Relaxed crystal structures

Sr3Ni4Ir2As6 (Immm), relaxed in r2SCAN:
{"group": "Immm", "cell": {"a": 4.111, "b": 11.174, "c": 12.475}, "sites": [["Sr", "2a", 0, 0, 0], ["Sr", "4i", 0, 0, 0.3291], ["Ni", "8l", 0, 0.2448, 0.1504], ["Ir", "4h", 0, 0.2545, 0.5], ["As", "4g", 0, 0.3623, 0], ["As", "8l", 0, 0.348, 0.32]]}

NiIrAs2Se2 (P21), relaxed in r2SCAN:
{"group": "P2_1", "cell": {"a": 5.895, "b": 5.937, "c": 5.939, "beta": 89.32}, "sites": [["Ni", "2a", 0.0042, 0, 0.7554], ["Ir", "2a", 0.4944, -0.0087, 0.2545], ["As", "2a", 0.6228, 0.6147, 0.3677], ["As", "2a", 0.8831, 0.3736, 0.8711], ["Se", "2a", 0.3786, 0.3814, 0.1354], ["Se", "2a", 0.1147, 0.6177, 0.6293]]}

NiIrAs2Se2 (Pc), relaxed in r2SCAN:
{"group": "Pc", "cell": {"a": 5.906, "b": 5.964, "c": 5.95, "beta": 90.66}, "sites": [["Ir", "2a", 0.996, 0.7427, 0.006], ["Ni", "2a", 0.4979, 0.2536, 0.9961], ["Se", "2a", 0.3867, 0.1335, 0.3846], ["Se", "2a", 0.88, 0.8639, 0.6145], ["As", "2a", 0.6188, 0.3758, 0.619], ["As", "2a", 0.1213, 0.6289, 0.3817]]}

NiIrAsSe3 (Pc), relaxed in r2SCAN:
{"group": "Pc", "cell": {"a": 5.965, "b": 6.029, "c": 6.01, "beta": 90.05}, "sites": [["Ir", "2a", 0.997, 0.757, 0.995], ["Ni", "2a", 0.504, 0.7502, 0.4983], ["Se", "2a", 0.3776, 0.1316, 0.3822], ["Se", "2a", 0.1128, 0.3652, 0.8832], ["Se", "2a", 0.6174, 0.3632, 0.6105], ["As", "2a", 0.8796, 0.1297, 0.118]]}
